Relaxed structures from a DFT study of Al in place of Hf paired with a vacancy of O at the 180° domain wall on (100) in polar orthorhombic (Pca21) Hf0.5Zr0.5O2

They can include metastable forms and reference structures, such as a clean host or a free molecule. Learned potentials proposed many of the starting structures, and made any amorphous part.

The defect with the wall at one place (AlHf31O127Zr32, charge +1), relaxed in r2SCAN+rVV10:
191
Lattice="5.0629 5.039 0 -5.0629 5.039 0 0.1845 -0.3159 42.0486" pbc="T T T"
O -1.292 3.93 0.116
O 3.771 3.929 0.119
O -3.871 6.163 0.462
O 1.192 6.162 0.462
Hf -0.215 2.469 1.154
Hf -0.215 7.507 1.154
Zr -2.703 4.814 1.469
Zr 2.36 4.813 1.47
O -1.036 5.904 2.112
O 4.026 5.904 2.112
O 1.089 3.418 2.471
O 1.089 8.457 2.47
O -1.441 3.462 2.733
O -1.441 8.501 2.733
O -3.509 5.807 3.197
O 1.554 5.808 3.197
Hf -0.184 4.782 3.784
Hf -0.183 9.822 3.784
Zr 2.371 2.407 4.098
Zr 2.371 7.446 4.098
O -0.906 1.395 4.692
O -0.906 6.434 4.692
O 1.103 3.778 5.12
O 1.103 8.816 5.12
O -1.41 3.772 5.357
O 3.653 3.772 5.358
O -3.421 6.45 5.86
O 1.642 6.45 5.86
Hf -0.155 2.409 6.412
Hf -0.155 7.447 6.412
Zr -2.676 4.765 6.733
Zr 2.387 4.765 6.733
O -0.856 5.761 7.304
O 4.207 5.761 7.304
O 1.132 3.375 7.766
O 1.132 8.414 7.765
O -1.387 3.38 7.987
O -1.387 8.419 7.987
O -3.395 5.727 8.503
O 1.668 5.727 8.503
Hf -0.125 4.719 9.04
Hf -0.125 9.758 9.04
Zr 2.411 2.373 9.362
Zr 2.411 7.412 9.362
O -0.846 1.346 9.941
O -0.846 6.385 9.941
O 1.146 3.729 10.402
O 1.146 8.768 10.402
O -1.364 3.719 10.632
O 3.699 3.718 10.633
O -3.383 6.4 11.117
O 1.679 6.4 11.117
Hf -0.109 2.342 11.671
Hf -0.108 7.381 11.671
Zr -2.64 4.723 11.992
Zr 2.423 4.723 11.992
O -0.866 5.732 12.602
O 4.198 5.732 12.602
O 1.175 3.336 13.025
O 1.175 8.375 13.025
O -1.339 3.325 13.28
O -1.339 8.364 13.281
O -3.474 5.753 13.696
O 1.588 5.753 13.695
Hf -0.054 4.647 14.303
Hf -0.053 9.686 14.303
Zr 2.452 2.306 14.618
Zr 2.452 7.345 14.617
O -1.203 5.978 15.302
O 3.859 5.977 15.302
O -3.705 3.765 15.661
O 1.358 3.766 15.661
O -1.132 3.506 15.92
O -1.132 8.546 15.923
O 1.435 1.3 16.293
O 1.436 6.338 16.293
Zr -2.227 4.967 16.936
Zr 2.837 4.969 16.938
Hf 0.277 2.631 17.253
Hf 0.277 7.67 17.255
O -1.355 1.515 17.899
O -1.357 6.552 17.902
O -3.498 3.945 18.302
O 1.566 3.944 18.303
O -0.95 3.941 18.556
O 4.115 3.937 18.56
O 1.094 1.542 18.993
O 1.092 6.58 18.991
Zr -2.196 2.545 19.564
Zr -2.195 7.582 19.561
Hf -4.726 4.932 19.891
Hf 0.337 4.927 19.884
O -1.438 5.92 20.489
O 3.608 5.906 20.473
O -3.474 3.555 20.95
O 1.594 3.556 20.955
O -0.917 3.53 21.176
O -0.925 8.574 21.187
O 1.081 0.89 21.649
O 1.077 5.918 21.646
Zr -2.177 4.895 22.198
Zr 2.875 4.891 22.192
Hf 0.377 2.571 22.521
Hf 0.351 7.588 22.515
O -1.402 1.526 23.078
O -1.435 6.566 23.135
O -3.443 3.876 23.586
O 1.631 3.889 23.617
O -0.897 3.921 23.802
O 4.162 3.877 23.83
O 1.09 1.509 24.287
O 1.1 6.546 24.252
Zr -2.13 2.466 24.774
Zr -2.154 7.546 24.854
Hf -4.696 4.862 25.137
Hf 0.392 4.91 25.185
O 3.623 5.774 25.709
O -1.423 5.877 25.843
O -3.403 3.494 26.179
O 1.648 3.547 26.244
O -0.892 3.431 26.356
O -0.782 8.418 26.573
O 1.127 0.879 26.852
O 1.093 5.985 26.88
Zr -2.258 4.714 27.347
Zr 2.905 4.828 27.479
Al 0.595 7.59 27.607
Hf 0.346 2.511 27.761
O -1.396 1.497 28.342
O -3.604 3.826 28.687
O 1.498 3.897 28.852
O -1.038 3.977 28.944
O 3.992 3.731 29.071
O 0.891 6.598 29.327
O 1.197 1.431 29.395
Zr -2.326 2.545 30.025
Zr 2.715 2.642 30.238
Hf -4.841 4.877 30.308
Hf 0.257 4.979 30.341
O -1.521 5.935 30.792
O 3.489 5.889 30.86
O -3.585 3.578 31.359
O 1.472 3.607 31.48
O -1.032 3.553 31.583
O -1.017 8.642 31.694
O 0.987 0.935 32.018
O 0.995 5.991 32.042
Zr -2.289 4.918 32.646
Zr 2.781 4.957 32.73
Hf 0.251 2.576 33.015
Hf 0.258 7.615 33.021
O -1.536 1.592 33.511
O -1.552 6.609 33.474
O -3.541 3.936 34.017
O 1.515 3.933 34.056
O -1.001 3.931 34.242
O 4.059 3.913 34.284
O 0.981 1.535 34.697
O 0.994 6.574 34.701
Zr 2.799 2.537 35.324
Zr -2.254 2.558 35.327
Hf 0.277 -0.138 35.643
Hf 0.283 4.896 35.64
O -1.515 5.892 36.145
O 3.547 5.902 36.149
O -3.529 3.532 36.66
O 1.536 3.525 36.67
O -0.976 3.537 36.899
O -0.978 8.578 36.911
O 1.038 0.881 37.316
O 1.034 5.917 37.316
Zr -2.247 4.9 37.961
Zr 2.815 4.899 37.962
Hf 0.309 2.52 38.273
Hf 0.305 7.558 38.271
O -1.432 1.503 38.812
O -1.434 6.541 38.812
O -3.5 3.849 39.287
O 1.564 3.85 39.293
O -0.965 3.886 39.551
O 4.098 3.885 39.556
O 1.163 1.398 39.893
O 1.163 6.437 39.894
Zr -2.24 2.498 40.586
Zr 2.823 2.499 40.589
Hf -4.725 4.843 40.901
Hf 0.339 4.843 40.902
O -1.065 1.152 41.545
O -1.064 6.191 41.545
O 1.42 3.379 41.906
O 1.42 8.418 41.905

The defect with the wall at one place (AlHf31O127Zr32, charge +1), relaxed in r2SCAN+rVV10:
191
Lattice="5.0629 5.039 0 -5.0629 5.039 0 0.1845 -0.3159 42.0486" pbc="T T T"
O -1.262 3.899 0.141
O 3.801 3.899 0.142
O -3.845 6.149 0.48
O 1.219 6.148 0.481
Hf -0.157 2.476 1.148
Hf -0.154 7.517 1.148
Zr -2.645 4.84 1.44
Zr 2.417 4.839 1.443
O 4.055 5.948 2.149
O -1.006 5.953 2.158
O 1.129 3.48 2.488
O 1.132 8.521 2.478
O -1.39 3.51 2.756
O -1.388 8.546 2.761
O -3.467 5.88 3.209
O 1.59 5.879 3.211
Hf -0.15 4.868 3.765
Hf 4.918 4.871 3.769
Zr 2.402 2.483 4.073
Zr 2.405 7.521 4.075
O -0.867 1.49 4.716
O -0.892 6.502 4.746
O 1.141 3.874 5.135
O 1.146 8.908 5.112
O -1.373 3.888 5.376
O 3.686 3.882 5.375
O 1.652 6.545 5.874
O -3.409 6.568 5.88
Hf -0.119 2.547 6.395
Hf -0.115 7.58 6.389
Zr -2.63 4.909 6.708
Zr 2.393 4.859 6.706
O -0.89 0.899 7.323
O -0.855 5.967 7.416
O 1.163 8.594 7.719
O 1.147 3.525 7.805
O -1.343 3.56 7.988
O -1.36 8.565 8.017
O -3.357 5.906 8.526
O 1.66 5.876 8.501
Hf 4.941 4.928 8.976
Hf -0.118 4.912 9.059
Zr 2.473 7.531 9.267
Zr 2.456 2.541 9.41
O -0.829 1.542 9.919
O -0.813 6.534 10.22
O -3.892 3.873 10.252
O 1.172 3.909 10.426
O -1.385 3.939 10.627
O 3.787 3.909 10.668
O 1.602 1.53 11.132
O 1.674 6.633 11.093
Al 0.147 7.744 11.223
Hf -0.167 2.565 11.648
Zr -2.865 4.804 11.889
Zr 2.388 4.893 11.976
O -0.997 1.019 12.624
O 0.855 8.552 12.765
O 1.017 3.506 13.066
O -1.49 3.826 13.22
O 3.476 3.678 13.357
O -3.411 5.835 13.662
O 1.465 5.922 13.66
Hf 4.881 4.837 14.263
Hf -0.091 4.79 14.445
Zr 2.36 2.482 14.592
Zr 2.413 7.49 14.555
O -0.907 6.522 15.021
O -0.88 1.508 15.16
O 1.143 8.86 15.528
O 1.145 3.858 15.709
O -1.386 3.831 15.89
O 3.693 3.853 15.896
O 1.652 6.514 16.293
O 1.63 1.483 16.355
Hf -0.115 7.557 16.892
Hf -0.142 2.498 16.966
Zr -2.66 4.87 17.235
Zr 2.414 4.853 17.278
O -0.832 5.87 17.732
O -0.855 0.832 17.802
O 1.134 8.537 18.226
O 1.14 3.484 18.296
O -1.378 3.515 18.494
O 3.692 3.501 18.493
O -3.364 5.851 18.995
O 1.678 5.873 18.983
Hf -0.127 4.876 19.553
Hf 4.943 4.866 19.559
Zr 2.412 2.517 19.887
Zr 2.419 7.555 19.885
O -0.82 1.521 20.415
O -0.819 6.563 20.408
O -3.906 3.904 20.891
O 1.152 3.921 20.905
O -1.365 3.898 21.112
O 3.7 3.898 21.113
O 1.693 1.556 21.627
O 1.699 6.595 21.625
Hf -0.106 2.564 22.186
Hf -0.103 7.598 22.183
Zr -2.633 4.906 22.509
Zr 2.429 4.904 22.51
O -0.823 0.889 23.054
O -0.822 5.926 23.051
O 1.163 3.541 23.533
O 1.163 8.583 23.526
O -1.348 3.561 23.754
O 3.716 3.559 23.753
O -3.366 5.914 24.234
O 1.693 5.916 24.232
Hf -0.096 4.934 24.814
Hf 4.967 4.935 24.812
Zr -2.63 2.554 25.136
Zr 2.433 2.555 25.137
O -0.856 1.546 25.712
O -0.856 6.585 25.712
O -3.88 3.943 26.148
O 1.182 3.945 26.15
O -1.333 3.95 26.4
O 3.731 3.95 26.4
O 1.591 1.523 26.804
O 1.591 6.562 26.804
Hf -0.05 2.628 27.443
Hf -0.05 7.667 27.442
Zr -2.612 4.97 27.756
Zr 2.451 4.969 27.757
O -1.209 1.299 28.413
O -1.209 6.338 28.412
O 1.351 3.512 28.779
O 1.351 8.551 28.778
O -1.141 3.766 29.036
O 3.922 3.766 29.036
O -3.643 5.981 29.393
O 1.419 5.981 29.393
Zr -2.24 2.31 30.072
Zr -2.24 7.349 30.072
Hf 0.263 4.653 30.384
Hf 0.263 9.692 30.384
O -1.378 5.757 31.005
O 3.684 5.757 31.005
O 1.544 3.328 31.412
O 1.544 8.367 31.411
O -0.971 3.34 31.668
O -0.971 8.379 31.668
O 1.073 0.698 32.089
O 1.073 5.737 32.089
Zr -2.222 4.725 32.694
Zr 2.841 4.725 32.694
Hf 0.308 2.341 33.012
Hf 0.308 7.38 33.012
O -1.474 6.396 33.582
O 3.589 6.396 33.582
O -3.506 3.718 34.053
O 1.557 3.718 34.053
O -0.954 3.729 34.292
O 4.109 3.729 34.293
O 1.05 1.342 34.741
O 1.05 6.381 34.741
Zr -2.219 2.373 35.323
Zr -2.219 7.412 35.323
Hf -4.744 4.72 35.639
Hf 0.319 4.72 35.639
O -1.46 5.74 36.202
O 3.603 5.74 36.202
O -3.487 3.386 36.691
O 1.576 3.386 36.692
O -0.945 3.38 36.936
O -0.945 8.419 36.936
O 1.069 0.736 37.358
O 1.069 5.775 37.358
Zr -2.204 4.777 37.953
Zr 2.859 4.776 37.953
Hf 0.346 2.396 38.265
Hf 0.346 7.435 38.265
O -1.398 1.381 38.87
O -1.398 6.42 38.871
O -3.477 3.752 39.307
O 1.586 3.752 39.309
O -0.935 3.786 39.578
O 4.127 3.785 39.579
O 1.192 1.324 39.935
O 1.191 6.363 39.936
Zr -2.216 2.42 40.584
Zr 2.847 2.419 40.586
Hf -4.713 4.781 40.883
Hf 0.35 4.78 40.884
O -1.036 1.103 41.605
O -1.036 6.14 41.608
O 1.456 3.361 41.924
O 1.456 8.401 41.92

The defect with the wall at one place (AlHf31O127Zr32, charge +1), relaxed in r2SCAN+rVV10:
191
Lattice="5.0629 5.039 0 -5.0629 5.039 0 0.1845 -0.3159 42.0486" pbc="T T T"
O -1.269 3.911 0.128
O 3.794 3.911 0.128
O -3.848 6.142 0.476
O 1.215 6.142 0.476
Hf -0.19 2.45 1.155
Hf -0.19 7.489 1.155
Zr -2.676 4.795 1.471
Zr 2.387 4.795 1.471
O -1.011 5.888 2.129
O 4.052 5.888 2.129
O 1.115 3.402 2.481
O 1.115 8.441 2.48
O -1.414 3.444 2.744
O -1.414 8.483 2.744
O -3.481 5.789 3.212
O 1.582 5.79 3.212
Hf -0.156 4.766 3.786
Hf -0.156 9.805 3.786
Zr 2.399 2.389 4.098
Zr 2.399 7.428 4.098
O -0.879 1.376 4.708
O -0.879 6.415 4.708
O 1.131 3.758 5.13
O 1.131 8.797 5.13
O -1.381 3.755 5.369
O 3.682 3.755 5.369
O -3.392 6.433 5.875
O 1.671 6.432 5.875
Hf -0.126 2.39 6.414
Hf -0.125 7.429 6.414
Zr -2.646 4.747 6.734
Zr 2.417 4.747 6.734
O -0.826 5.746 7.321
O 4.236 5.745 7.32
O 1.162 3.36 7.777
O 1.162 8.399 7.776
O -1.357 3.361 7.999
O -1.357 8.4 8
O -3.364 5.71 8.519
O 1.698 5.71 8.518
Hf -0.094 4.703 9.042
Hf -0.094 9.743 9.042
Zr 2.441 2.356 9.364
Zr 2.441 7.394 9.363
O -0.816 1.327 9.958
O -0.817 6.364 9.961
O 1.177 3.71 10.415
O 1.176 8.748 10.412
O -1.332 3.703 10.645
O 3.731 3.701 10.647
O -3.353 6.383 11.134
O 1.711 6.381 11.132
Hf -0.077 2.326 11.675
Hf -0.076 7.364 11.675
Zr -2.609 4.705 11.992
Zr 2.455 4.705 11.996
O -0.839 5.722 12.628
O 4.231 5.718 12.619
O 1.208 3.318 13.042
O 1.209 8.36 13.032
O -1.306 3.31 13.291
O -1.305 8.347 13.298
O -3.433 5.731 13.718
O 1.619 5.735 13.71
Hf -0.025 4.634 14.306
Hf -0.02 9.67 14.308
Zr -2.575 7.325 14.624
Zr 2.488 7.327 14.617
O -1.148 5.973 15.345
O 3.892 5.954 15.316
O -3.678 3.743 15.664
O 1.391 3.754 15.675
O -1.1 3.484 15.935
O -1.11 8.524 15.946
O 1.485 1.294 16.311
O 1.485 6.325 16.303
Zr -2.194 4.945 16.95
Zr 2.861 4.944 16.942
Hf 0.296 7.633 17.25
Hf 0.329 2.632 17.263
O -1.275 1.464 17.919
O -1.318 6.506 17.981
O -3.477 3.908 18.288
O 1.603 3.925 18.329
O -0.923 3.931 18.565
O -0.927 8.926 18.593
O 1.148 1.515 18.996
O 1.148 6.546 18.954
Zr -2.148 2.484 19.523
Zr -2.167 7.566 19.608
Hf -4.719 4.916 19.866
Hf 0.367 4.964 19.925
O 3.632 5.824 20.486
O -1.408 5.932 20.639
O -3.427 3.552 20.891
O 1.625 3.598 20.97
O -0.917 3.466 21.11
O -0.802 8.458 21.326
O 1.123 0.933 21.579
O 1.106 6.044 21.603
Zr -2.285 4.747 22.092
Zr 2.889 4.86 22.226
Al 0.568 7.623 22.349
Hf 0.322 2.545 22.503
O -1.404 1.521 23.104
O -3.632 3.852 23.421
O 1.471 3.929 23.591
O -1.068 4.01 23.693
O 3.965 3.766 23.821
O 1.184 1.456 24.134
O 0.859 6.626 24.062
Zr -2.351 2.577 24.769
Zr 2.692 2.673 24.983
Hf -4.87 4.914 25.052
Hf 0.231 5.01 25.086
O -1.545 5.967 25.541
O 3.46 5.921 25.608
O -3.609 3.613 26.1
O 1.448 3.639 26.225
O -1.056 3.582 26.323
O -1.039 8.675 26.437
O 0.958 0.968 26.765
O 0.967 6.023 26.789
Zr -2.313 4.95 27.389
Zr 2.759 4.989 27.474
Hf 0.226 2.611 27.762
Hf 0.232 7.649 27.765
O -1.585 6.649 28.213
O -1.568 1.632 28.25
O -3.564 3.969 28.764
O 1.492 3.967 28.805
O -1.022 3.97 28.976
O 4.039 3.951 29.02
O 0.944 1.574 29.453
O 0.956 6.613 29.457
Zr -2.277 2.591 30.065
Zr 2.777 2.571 30.063
Hf 0.251 -0.105 30.392
Hf 0.256 4.929 30.389
O -1.564 5.908 30.871
O 3.498 5.918 30.875
O 1.512 3.548 31.423
O -3.553 3.556 31.414
O -0.999 3.558 31.619
O -1.001 8.599 31.631
O 0.974 0.89 32.098
O 0.971 5.927 32.098
Zr -2.267 4.913 32.693
Zr 2.795 4.912 32.694
Hf 0.272 2.565 33.022
Hf 0.269 7.603 33.02
O -1.536 1.568 33.512
O -1.537 6.606 33.511
O -3.529 3.915 34.05
O 1.534 3.916 34.055
O -0.985 3.911 34.261
O 4.077 3.909 34.265
O 0.994 1.53 34.726
O 0.993 6.569 34.726
Zr -2.243 2.527 35.325
Zr 2.821 2.527 35.327
Hf -4.765 4.881 35.645
Hf 0.299 4.881 35.645
O -1.503 5.874 36.16
O 3.56 5.875 36.161
O -3.508 3.513 36.678
O 1.555 3.512 36.679
O -0.957 3.515 36.911
O -0.957 8.555 36.913
O 1.05 0.857 37.333
O 1.05 5.895 37.334
Zr -2.227 4.88 37.961
Zr 2.836 4.881 37.962
Hf 0.328 2.503 38.273
Hf 0.328 7.542 38.274
O -1.413 1.484 38.825
O -1.413 6.523 38.825
O -3.477 3.83 39.302
O 1.585 3.83 39.302
O -0.943 3.868 39.563
O 4.12 3.868 39.563
O 1.183 1.382 39.91
O 1.183 6.421 39.909
Zr -2.217 2.478 40.588
Zr 2.846 2.478 40.588
Hf -4.701 4.823 40.903
Hf 0.362 4.823 40.903
O -1.042 1.132 41.561
O -1.042 6.171 41.561
O 1.443 3.361 41.917
O 1.443 8.4 41.916

The defect with the wall at one place (AlHf31O127Zr32, charge +1), relaxed in r2SCAN+rVV10:
191
Lattice="5.0629 5.039 0 -5.0629 5.039 0 0.1845 -0.3159 42.0486" pbc="T T T"
O -1.274 3.904 0.132
O 3.789 3.904 0.132
O -3.85 6.148 0.467
O 1.213 6.147 0.467
Hf -0.176 2.467 1.159
Hf -0.176 7.506 1.159
Zr -2.665 4.822 1.466
Zr 2.398 4.822 1.466
O -1.005 5.916 2.132
O 4.058 5.916 2.132
O 1.122 3.443 2.481
O 1.122 8.482 2.481
O -1.402 3.479 2.749
O -1.402 8.518 2.749
O -3.47 5.838 3.208
O 1.593 5.838 3.208
Hf -0.15 4.82 3.785
Hf -0.15 9.859 3.785
Zr 2.405 2.442 4.1
Zr 2.405 7.481 4.1
O -0.865 1.44 4.709
O -0.865 6.479 4.709
O 1.143 3.825 5.132
O 1.143 8.864 5.132
O -1.374 3.825 5.37
O 3.689 3.825 5.37
O -3.382 6.507 5.881
O 1.681 6.507 5.881
Hf -0.112 2.475 6.415
Hf -0.112 7.514 6.415
Zr -2.631 4.825 6.736
Zr 2.431 4.825 6.736
O -0.812 0.793 7.319
O -0.813 5.833 7.32
O 1.171 3.454 7.784
O 1.171 8.494 7.784
O -1.344 3.455 7.998
O -1.344 8.494 8
O -3.339 5.808 8.53
O 1.723 5.808 8.529
Hf -0.084 4.817 9.042
Hf -0.084 9.856 9.042
Zr 2.455 2.463 9.37
Zr 2.455 7.501 9.368
O -0.783 1.458 9.951
O -0.783 6.497 9.953
O -3.868 3.838 10.421
O 1.195 3.839 10.423
O -1.319 3.838 10.633
O 3.744 3.836 10.635
O -3.317 6.525 11.164
O 1.745 6.524 11.162
Hf -0.059 2.479 11.673
Hf -0.058 7.519 11.674
Zr -2.589 4.827 11.995
Zr 2.476 4.829 11.998
O -0.77 0.807 12.596
O -0.776 5.854 12.602
O 1.215 3.459 13.057
O 1.215 8.501 13.053
O -1.296 3.467 13.273
O -1.296 8.506 13.287
O -3.31 5.818 13.78
O 1.746 5.822 13.772
Hf -0.039 4.831 14.3
Hf -0.035 9.871 14.311
Zr 2.497 2.453 14.629
Zr 2.495 7.498 14.626
O -0.79 1.435 15.261
O -0.803 6.457 15.283
O -3.82 3.829 15.678
O 1.246 3.836 15.681
O -1.266 3.842 15.919
O 3.803 3.829 15.941
O 1.679 6.455 16.344
O -3.381 6.472 16.365
Hf 0.011 2.517 16.941
Hf 0.011 7.523 16.951
Zr 2.506 4.828 17.245
Zr -2.542 4.85 17.256
O -1.093 1.141 17.971
O -1.103 6.191 18.043
O 1.397 3.39 18.326
O 1.399 8.432 18.289
O -1.096 3.655 18.55
O -1.11 8.659 18.595
O -3.541 5.831 18.939
O 1.501 5.856 18.873
Zr -2.158 2.153 19.527
Zr -2.202 7.219 19.621
Hf 0.312 4.613 19.898
Hf 0.288 9.569 19.86
O 3.729 5.581 20.552
O -1.327 5.676 20.712
O 1.63 3.315 20.945
O 1.639 8.29 20.874
O -0.918 3.181 21.103
O -0.793 8.178 21.337
O -3.909 5.721 21.528
O 1.161 5.78 21.531
Zr -2.301 4.479 22.077
Zr 2.873 4.609 22.213
Al 0.587 7.325 22.316
Hf 0.315 2.25 22.486
O 3.656 6.309 23.127
O -3.668 3.595 23.393
O 1.425 3.671 23.567
O -1.109 3.787 23.694
O -1.148 8.612 23.842
O 0.839 6.372 24.005
O 1.205 1.194 24.105
Zr -2.383 2.374 24.767
Zr 2.653 2.465 24.985
Hf 0.153 9.749 25.039
Hf 0.198 4.792 25.072
O -1.549 5.779 25.547
O 3.45 5.743 25.624
O 1.425 8.469 26.082
O 1.421 3.459 26.217
O -1.086 3.394 26.322
O -1.071 8.49 26.439
O 0.947 0.803 26.747
O 0.952 5.853 26.761
Zr -2.334 4.783 27.38
Zr 2.737 4.822 27.468
Hf 0.202 2.437 27.757
Hf 0.21 7.472 27.755
O -1.603 6.478 28.214
O 3.477 6.501 28.256
O -3.591 3.806 28.75
O 1.465 3.806 28.797
O -1.045 3.811 28.974
O 4.017 3.791 29.018
O 0.931 1.416 29.446
O 0.942 6.454 29.446
Zr -2.303 2.45 30.06
Zr 2.752 2.429 30.06
Hf -4.838 4.787 30.387
Hf 0.232 4.782 30.384
O -1.579 5.774 30.869
O 3.482 5.783 30.875
O 1.491 3.419 31.42
O 1.489 8.465 31.408
O -1.024 3.428 31.618
O -1.025 8.47 31.632
O 0.952 0.767 32.093
O 0.949 5.804 32.091
Zr -2.285 4.801 32.689
Zr 2.777 4.8 32.69
Hf 0.254 2.446 33.018
Hf 0.251 7.484 33.016
O -1.556 1.458 33.513
O -1.557 6.496 33.512
O -3.55 3.811 34.045
O 1.513 3.812 34.051
O -1.002 3.809 34.26
O 4.061 3.807 34.266
O 0.981 1.431 34.724
O 0.98 6.47 34.724
Zr -2.264 2.441 35.322
Zr 2.799 2.441 35.325
Hf -4.784 4.791 35.644
Hf 0.279 4.791 35.644
O -1.515 5.795 36.161
O 3.547 5.796 36.161
O -3.523 3.438 36.677
O 1.54 3.438 36.679
O -0.976 3.441 36.914
O -0.977 8.481 36.916
O 1.032 0.788 37.333
O 1.032 5.827 37.333
Zr -2.239 4.822 37.96
Zr 2.823 4.822 37.961
Hf 0.315 2.443 38.273
Hf 0.315 7.482 38.273
O -1.428 1.427 38.834
O -1.428 6.466 38.834
O -3.495 3.786 39.298
O 1.568 3.786 39.299
O -0.955 3.82 39.566
O 4.107 3.82 39.567
O 1.172 1.346 39.91
O 1.172 6.385 39.91
Zr -2.233 2.444 40.594
Zr 2.829 2.444 40.594
Hf -4.721 4.799 40.9
Hf 0.342 4.798 40.9
O -1.046 1.119 41.574
O -1.046 6.158 41.574
O 1.441 3.361 41.916
O 1.441 8.4 41.916

The defect with the wall at one place (AlHf31O127Zr32, charge +1), relaxed in r2SCAN+rVV10:
191
Lattice="5.0629 5.039 0 -5.0629 5.039 0 0.1845 -0.3159 42.0486" pbc="T T T"
O -1.284 3.905 0.124
O 3.778 3.905 0.124
O -3.862 6.137 0.471
O 1.201 6.137 0.471
Hf -0.202 2.446 1.151
Hf -0.202 7.485 1.151
Zr -2.688 4.792 1.465
Zr 2.376 4.792 1.466
O -1.021 5.884 2.126
O 4.042 5.884 2.126
O 1.105 3.398 2.477
O 1.105 8.437 2.476
O -1.423 3.44 2.739
O -1.423 8.479 2.739
O -3.489 5.786 3.209
O 1.574 5.786 3.209
Hf -0.163 4.761 3.781
Hf -0.163 9.801 3.781
Zr 2.394 2.385 4.094
Zr 2.394 7.424 4.094
O -0.882 1.375 4.704
O -0.882 6.413 4.704
O 1.127 3.755 5.128
O 1.127 8.794 5.128
O -1.386 3.754 5.363
O 3.677 3.753 5.363
O -3.391 6.431 5.876
O 1.672 6.431 5.876
Hf -0.128 2.389 6.409
Hf -0.128 7.428 6.409
Zr -2.647 4.743 6.73
Zr 2.416 4.743 6.73
O -0.82 5.737 7.312
O 4.243 5.737 7.312
O 1.161 3.356 7.778
O 1.161 8.395 7.777
O -1.358 3.355 7.989
O -1.358 8.394 7.989
O -3.351 5.702 8.526
O 1.712 5.702 8.526
Hf -0.093 4.702 9.035
Hf -0.093 9.74 9.035
Zr 2.447 2.355 9.363
Zr 2.447 7.393 9.362
O -0.792 1.342 9.939
O -0.792 6.38 9.94
O 1.182 3.714 10.419
O 1.182 8.752 10.418
O -1.328 3.713 10.622
O 3.735 3.712 10.624
O -3.317 6.397 11.161
O 1.746 6.396 11.161
Hf -0.07 2.336 11.663
Hf -0.07 7.376 11.664
Zr -2.597 4.693 11.99
Zr 2.467 4.693 11.992
O -0.764 5.69 12.58
O 4.301 5.688 12.577
O 1.211 8.345 13.047
O 1.211 3.304 13.05
O -1.306 3.304 13.255
O -1.305 8.345 13.262
O -3.304 5.651 13.791
O 1.758 5.652 13.791
Hf -0.041 4.648 14.292
Hf -0.04 9.692 14.296
Zr -2.571 7.343 14.618
Zr 2.493 7.345 14.616
O -0.762 1.276 15.226
O -0.763 6.306 15.233
O 1.23 3.658 15.681
O 1.23 8.694 15.675
O 3.787 3.648 15.911
O -1.279 3.663 15.902
O -3.296 6.332 16.401
O 1.762 6.326 16.399
Hf -0.021 2.278 16.932
Hf -0.017 7.31 16.923
Zr 2.511 4.647 17.247
Zr -2.547 4.659 17.251
O -0.798 5.699 17.941
O 4.283 5.674 17.896
O 1.271 3.269 18.305
O 1.265 8.316 18.279
O -1.251 3.263 18.519
O -1.246 8.304 18.566
O -3.379 5.732 19.004
O 1.667 5.674 18.968
Hf 0.048 4.55 19.548
Hf 0.054 9.604 19.548
Zr 2.548 7.235 19.862
Zr -2.437 7.264 19.912
O 3.928 5.822 20.593
O -1.075 5.847 20.695
O -3.49 3.809 20.8
O 1.529 3.747 20.934
O -0.984 3.325 21.11
O -0.851 8.386 21.284
O 1.57 6.49 21.625
O -3.371 6.39 21.688
Zr -2.227 4.734 22.049
Zr 2.93 4.881 22.189
Hf 0.356 2.591 22.544
Al 0.466 7.703 22.498
O -1.203 1.359 23.234
O -3.617 3.932 23.42
O 1.506 3.998 23.595
O -1.047 3.955 23.682
O -1.032 8.674 23.75
O 0.799 6.63 24.061
O 1.127 1.543 24.238
Zr -2.372 2.588 24.762
Hf 0.125 -0.059 25.021
Zr 2.698 2.671 24.98
Hf 0.218 4.999 25.1
O -1.585 5.941 25.521
O 3.35 5.895 25.621
O -3.643 3.608 26.069
O 1.424 3.619 26.235
O -1.089 3.561 26.306
O -1.067 8.684 26.423
O 0.879 0.929 26.787
O 0.902 6.002 26.804
Zr -2.361 4.936 27.374
Zr 2.718 4.974 27.484
Hf 0.189 2.601 27.762
Hf 0.191 7.649 27.752
O -1.615 1.63 28.245
O -1.645 6.65 28.189
O -3.603 3.959 28.757
O 1.45 3.958 28.814
O 4 3.941 29.014
O -1.064 3.967 28.962
O 0.9 1.568 29.455
O 0.907 6.611 29.454
Zr -2.317 2.584 30.056
Zr 2.737 2.56 30.058
Hf 0.212 -0.115 30.389
Hf 0.217 4.92 30.383
O -1.606 5.897 30.862
O 3.457 5.907 30.868
O -3.59 3.548 31.409
O 1.476 3.538 31.423
O -1.036 3.548 31.611
O -1.038 8.589 31.626
O 0.935 0.88 32.096
O 0.933 5.918 32.093
Zr -2.303 4.905 32.687
Zr 2.759 4.905 32.688
Hf 0.238 2.558 33.016
Hf 0.235 7.595 33.014
O -1.57 1.56 33.506
O -1.571 6.598 33.505
O -3.561 3.907 34.046
O 1.502 3.908 34.052
O -1.017 3.903 34.255
O 4.045 3.901 34.261
O 0.962 1.522 34.721
O 0.962 6.561 34.721
Zr -2.273 2.518 35.319
Zr 2.79 2.519 35.322
Hf -4.794 4.873 35.639
Hf 0.269 4.873 35.64
O -1.531 5.867 36.156
O 3.532 5.868 36.156
O -3.536 3.506 36.673
O 1.527 3.505 36.676
O -0.985 3.507 36.907
O -0.985 8.547 36.91
O 1.024 0.849 37.328
O 1.024 5.888 37.328
Zr -2.253 4.874 37.956
Zr 2.81 4.875 37.957
Hf 0.304 2.497 38.269
Hf 0.304 7.536 38.269
O -1.435 1.476 38.822
O -1.435 6.515 38.822
O -3.499 3.822 39.298
O 1.564 3.822 39.298
O -0.964 3.861 39.56
O 4.099 3.861 39.56
O 1.163 1.375 39.904
O 1.163 6.413 39.904
Zr -2.236 2.47 40.584
Zr 2.827 2.469 40.584
Hf -4.72 4.816 40.898
Hf 0.343 4.816 40.898
O -1.059 1.126 41.559
O -1.059 6.165 41.559
O 1.426 3.356 41.913
O 1.426 8.395 41.913
